Relaxed structures from a DFT study of O on Si's site in Si (Fd-3m)

They can include metastable forms, forms that only their symmetry keeps from distorting, and reference structures, such as a clean host or a free molecule. Many lattices were held, and may come from another functional. Learned potentials proposed many of the starting structures, and made any amorphous part.

A supercell with the defect (1 O and 215 Si atoms), relaxed in r2SCAN:
216
Lattice="16.3327 0 0 0 0 16.3327 0 -16.3327 0" pbc="T T T"
Si 0.682 -15.65 0.688
Si 6.141 -15.652 0.669
Si 11.547 -15.648 0.7
Si 3.411 -12.921 0.686
Si 8.842 -12.931 0.675
Si 14.286 -12.909 0.701
Si 0.681 -10.191 0.669
Si 6.124 -10.209 0.681
Si 11.569 -10.204 0.675
Si 3.402 -7.491 0.674
Si 8.847 -7.486 0.681
Si 14.29 -7.504 0.666
Si 0.685 -4.786 0.7
Si 6.129 -4.763 0.675
Si 11.558 -4.774 0.686
Si 3.424 -2.047 0.7
Si 8.828 -2.043 0.666
Si 14.287 -2.045 0.688
Si 4.785 -14.288 2.029
Si 15.653 -14.283 2.041
Si 7.486 -11.57 2.042
Si 2.045 -11.548 2.029
Si 4.763 -8.847 2.042
Si 10.209 -8.847 2.042
Si 15.651 -8.846 2.044
Si 7.486 -6.124 2.042
Si 12.927 -6.147 2.027
Si 10.185 -3.406 2.027
Si 15.651 -3.411 2.04
Si 2.05 -0.68 2.04
Si 7.486 -0.681 2.044
Si 12.922 -0.681 2.041
Si 10.187 -14.288 2.056
Si 12.927 -11.548 2.057
Si 2.045 -6.146 2.056
Si 4.785 -3.406 2.057
Si 8.833 -15.652 3.42
Si 14.289 -15.651 3.391
Si 3.422 -15.648 3.385
Si 0.685 -12.911 3.384
Si 6.13 -12.931 3.41
Si 11.562 -12.923 3.401
Si 3.402 -10.203 3.41
Si 8.848 -10.209 3.404
Si 14.291 -10.194 3.42
Si 0.681 -7.499 3.42
Si 6.124 -7.485 3.404
Si 11.569 -7.491 3.41
Si 3.41 -4.772 3.4
Si 8.841 -4.763 3.41
Si 14.285 -4.786 3.383
Si 0.683 -2.045 3.389
Si 6.138 -2.042 3.421
Si 11.546 -2.047 3.382
Si 2.064 -14.269 4.72
Si 12.928 -14.289 4.747
Si 2.045 -3.405 4.747
Si 12.906 -3.426 4.717
Si 15.653 -0.682 4.739
Si 7.477 -14.293 4.789
Si 4.765 -11.568 4.766
Si 10.207 -11.568 4.773
Si 15.657 -11.568 4.764
Si 2.04 -8.856 4.788
Si 7.486 -8.847 4.764
Si 12.932 -8.837 4.789
Si 4.765 -6.126 4.773
Si 10.207 -6.126 4.766
Si 15.648 -6.125 4.764
Si 7.495 -3.4 4.789
Si 4.764 -0.676 4.764
Si 10.208 -0.685 4.764
Si 6.108 -15.654 6.148
Si 11.579 -15.65 6.109
Si 0.705 -15.629 6.056
Si 3.402 -12.931 6.124
Si 8.855 -12.935 6.141
Si 14.289 -12.94 6.109
Si 0.679 -10.225 6.147
Si 6.126 -10.207 6.128
Si 11.574 -10.216 6.141
Si 3.398 -7.478 6.141
Si 8.845 -7.488 6.128
Si 14.293 -7.47 6.149
Si 0.683 -4.754 6.109
Si 6.117 -4.759 6.141
Si 11.569 -4.764 6.124
Si 14.264 -2.068 6.052
Si 3.393 -2.044 6.109
Si 8.862 -2.04 6.149
Si 15.671 -14.314 7.438
Si 15.632 -3.379 7.436
Si 2.019 -0.661 7.438
Si 12.954 -0.7 7.436
Si 4.735 -14.297 7.507
Si 10.23 -14.305 7.491
Si 2.035 -11.598 7.506
Si 7.483 -11.572 7.493
Si 12.945 -11.59 7.492
Si 4.76 -8.85 7.493
Si 10.212 -8.843 7.494
Si 15.652 -8.848 7.495
Si 2.028 -6.103 7.491
Si 7.489 -6.121 7.494
Si 12.936 -6.095 7.506
Si 4.742 -3.388 7.491
Si 10.238 -3.396 7.506
Si 7.486 -0.68 7.496
Si 14.496 -15.858 8.742
Si 0.476 -1.838 8.742
Si 3.353 -15.668 8.852
Si 8.856 -15.656 8.853
Si 0.664 -12.98 8.852
Si 11.652 -13.014 8.857
Si 6.112 -12.937 8.853
Si 3.395 -10.222 8.853
Si 8.864 -10.226 8.85
Si 14.295 -10.219 8.854
Si 0.678 -7.478 8.852
Si 6.107 -7.469 8.85
Si 11.576 -7.473 8.853
Si 8.86 -4.756 8.853
Si 3.319 -4.681 8.857
Si 14.308 -4.715 8.851
Si 6.114 -2.037 8.854
Si 11.618 -2.025 8.851
Si 1.867 -14.466 10.244
Si 13.089 -14.451 10.165
Si 7.486 -14.294 10.208
Si 4.714 -11.619 10.221
Si 10.251 -11.612 10.2
Si 15.654 -11.594 10.205
Si 2.039 -8.848 10.207
Si 7.486 -8.846 10.21
Si 12.933 -8.846 10.207
Si 4.721 -6.082 10.2
Si 10.26 -6.073 10.22
Si 15.652 -6.101 10.203
Si 7.486 -3.399 10.207
Si 1.882 -3.244 10.165
Si 13.107 -3.227 10.239
Si 4.739 -0.678 10.206
Si 10.233 -0.681 10.205
O 15.651 -0.681 11.293
Si 6.114 -15.656 11.562
Si 11.611 -15.664 11.558
Si 3.305 -13.028 11.556
Si 14.302 -12.974 11.557
Si 8.853 -12.934 11.565
Si 0.676 -10.219 11.561
Si 6.103 -10.229 11.565
Si 11.572 -10.215 11.565
Si 3.399 -7.479 11.565
Si 8.868 -7.464 11.564
Si 14.295 -7.475 11.56
Si 6.117 -4.76 11.565
Si 0.669 -4.722 11.558
Si 11.667 -4.665 11.556
Si 3.358 -2.03 11.558
Si 8.857 -2.037 11.561
Si 0.473 -15.858 11.728
Si 14.496 -1.837 11.726
Si 4.747 -14.3 12.922
Si 10.234 -14.293 12.908
Si 2.032 -11.586 12.922
Si 7.487 -11.569 12.925
Si 12.932 -11.596 12.906
Si 4.763 -8.846 12.925
Si 10.209 -8.848 12.924
Si 15.652 -8.846 12.916
Si 2.04 -6.099 12.908
Si 7.485 -6.124 12.924
Si 12.94 -6.108 12.923
Si 4.737 -3.401 12.906
Si 10.225 -3.392 12.923
Si 7.486 -0.68 12.919
Si 15.627 -14.281 12.994
Si 15.676 -3.414 12.993
Si 2.051 -0.705 12.994
Si 12.919 -0.657 12.993
Si 8.862 -15.653 14.268
Si 3.408 -15.644 14.315
Si 0.688 -12.924 14.315
Si 6.116 -12.932 14.276
Si 11.569 -12.931 14.292
Si 3.4 -10.216 14.276
Si 8.845 -10.206 14.289
Si 14.292 -10.224 14.265
Si 0.679 -7.471 14.267
Si 6.126 -7.488 14.289
Si 11.571 -7.479 14.276
Si 3.402 -4.763 14.292
Si 8.854 -4.762 14.276
Si 14.283 -4.77 14.315
Si 6.108 -2.041 14.266
Si 11.561 -2.048 14.315
Si 14.263 -15.627 14.358
Si 0.706 -2.069 14.358
Si 7.495 -14.292 15.628
Si 4.766 -11.567 15.646
Si 10.207 -11.568 15.65
Si 12.931 -8.857 15.626
Si 2.04 -8.838 15.628
Si 4.765 -6.126 15.65
Si 10.206 -6.127 15.645
Si 7.475 -3.401 15.626
Si 2.047 -14.284 15.67
Si 12.907 -14.268 15.698
Si 15.647 -11.561 15.656
Si 7.486 -8.847 15.653
Si 15.656 -6.131 15.656
Si 2.064 -3.425 15.698
Si 12.923 -3.409 15.669
Si 4.77 -0.685 15.656
Si 10.201 -0.676 15.657
Si 15.652 -0.681 15.671
